Orthorhombic NaYOS from first principles

This crystal was modelled from KYOS (Pmm2; itself a randomly generated crystal) by replacing K by Na.

Method
Structure relaxed by PBEsol in the program VASP. Also run on that structure: the hybrid HSEsol (VASP) and r2SCAN (GPAW). Relaxed separately: the machine-learned potential SevenNet-0+D3(BJ).

Computing times, on virtual CPUs of a shared server
Method | k-points | One run
PBEsol (VASP) | 8×7×4 | not given
r2SCAN (GPAW) | 8×7×4 | 6.5 min on 2 CPUs
HSEsol (VASP) | 4×4×3 | not given
SevenNet-0+D3(BJ) | n/a | under 1 s on 1 CPU
One run is the wall time to compute the 4-atom cell from scratch, at fixed geometry with those k-points, plus any analysis of its bands, orbitals and charges, which differs between methods.

The formation energy's elemental references include the S8 molecule.

Structure
The crystal is orthorhombic (Pmm2). Its primitive cell in extended XYZ format, in Å:
4
Lattice="3.8089 0 0 0 -4.2459 0 0 0 -5.5353" pbc="T T T"
O 1.904 0 -1.204
S 0 -2.123 -4.286
Na 1.904 -2.123 -2.421
Y 0 0 -0.227

Na has 2 O at 2.45 and 2 S at 2.67 Å; Y has 2 O at 2.14 and 2 S at 2.59 Å.

Properties
Property | Method and value
Band gap (eV) | PBEsol gives 1.91, HSEsol gives 2.91, r2SCAN gives 2.45
Formation energy (eV/atom) | PBEsol gives −2.085, SevenNet-0+D3(BJ) gives −2.154
Volume per atom (Å³) | PBEsol gives 22.38, SevenNet-0+D3(BJ) gives 22.51
Mean static permittivity | PBEsol gives 7.2
Bulk modulus (GPa) | PBEsol gives 33, SevenNet-0+D3(BJ) gives 44
Harmonic-mean electron mass (m_e) | PBEsol gives 0.445
Long-wavelength refractive index | PBEsol gives 1.95
Shear modulus (GPa) | PBEsol gives 7, SevenNet-0+D3(BJ) gives 9
Debye temperature from elasticity (K) | PBEsol gives 186, SevenNet-0+D3(BJ) gives 214

In PBEsol the gap is nearly direct; the valence edge is mainly S p.

Stability
At 0 K, PBEsol finds no imaginary vibration at the zone centre.